Relaxed structures: AlAs0.25Sb0.75/AlSb on AlSb(001)

Each layer is strained to the substrate's lattice, and an alloy is one quasirandom cell.

A superlattice of the two layers (Al48As6Sb42), relaxed in r2SCAN:
96
Lattice="8.7186 0 0 0 8.7186 0 0 0 36.2249" pbc="T T T"
Al 4.35 4.337 0.713
Al 0.008 4.365 0.662
Al 4.241 0.024 0.808
Al 0.11 8.716 0.763
As 2.152 0.02 2.228
Sb 6.558 0.014 2.202
Sb 6.563 4.342 2.21
Sb 2.155 4.351 2.223
Al 2.166 6.648 3.629
Al 2.076 2.084 3.681
Al 6.546 6.544 3.707
Al 6.656 2.17 3.759
As 0.023 2.159 5.149
Sb 4.348 2.163 5.13
Sb 0.017 6.552 5.211
Sb 4.338 6.555 5.196
Al 0.001 0.131 6.621
Al 0.016 4.221 6.599
Al 4.36 0.035 6.704
Al 4.345 4.324 6.679
Sb 2.16 0.061 8.189
Sb 6.56 0.06 8.191
Sb 2.161 4.294 8.187
Sb 6.558 4.298 8.189
Al 2.163 6.537 9.613
Al 6.555 6.552 9.64
Al 2.179 2.177 9.81
Al 6.538 2.162 9.829
As 0.017 2.159 11.137
As 4.34 2.159 11.141
Sb 0.017 6.555 11.158
Sb 4.342 6.553 11.155
Al 0.008 4.238 12.511
Al 4.351 4.224 12.538
Al 0.097 0.118 12.59
Al 4.255 0.133 12.613
As 2.158 0.076 14.027
Sb 6.551 0.064 14.032
Sb 6.555 4.294 14.045
Sb 2.163 4.314 14.053
Al 2.17 6.666 15.382
Al 2.082 2.082 15.549
Al 6.543 6.547 15.474
Al 6.652 2.169 15.65
As 0.032 2.155 17.017
Sb 4.34 2.157 17.017
Sb 0.024 6.561 16.97
Sb 4.332 6.565 16.964
Al 0.005 0.097 18.446
Al 0.031 4.259 18.402
Al 4.33 4.368 18.494
Al 4.358 8.713 18.545
Sb 2.154 0.011 20.033
Sb 6.567 0.013 20.024
Sb 2.155 4.346 20.022
Sb 6.564 4.348 19.965
Al 2.151 6.537 21.549
Al 6.569 6.526 21.527
Al 2.177 2.181 21.575
Al 6.542 2.195 21.553
Sb 4.365 2.184 23.097
Sb 8.713 2.184 23.106
Sb 4.365 6.535 23.055
Sb 8.714 6.534 23.111
Al 8.716 0.001 24.641
Al -0.001 4.358 24.647
Al 4.36 4.369 24.626
Al 4.362 8.709 24.62
Sb 2.185 4.361 26.175
Sb 6.534 4.361 26.175
Sb 2.184 8.717 26.175
Sb 6.534 8.717 26.174
Al 2.182 2.182 27.718
Al 6.537 2.18 27.712
Al 2.18 6.536 27.719
Al 6.538 6.538 27.713
Sb 4.364 2.185 29.258
Sb 8.714 2.185 29.26
Sb 4.364 6.534 29.255
Sb 8.714 6.534 29.256
Al 4.373 4.361 30.806
Al 8.704 4.363 30.813
Al 4.361 8.718 30.783
Al 8.716 8.715 30.791
Sb 2.184 4.364 32.326
Sb 2.184 8.714 32.318
Sb 6.533 8.715 32.328
Sb 6.534 4.364 32.386
Al 2.181 2.178 33.848
Al 6.535 2.15 33.898
Al 2.194 6.541 33.865
Al 6.525 6.571 33.913
Sb 0.022 2.153 35.405
Sb 4.334 2.153 35.416
Sb 0.023 6.568 35.402
Sb 4.335 6.565 35.462
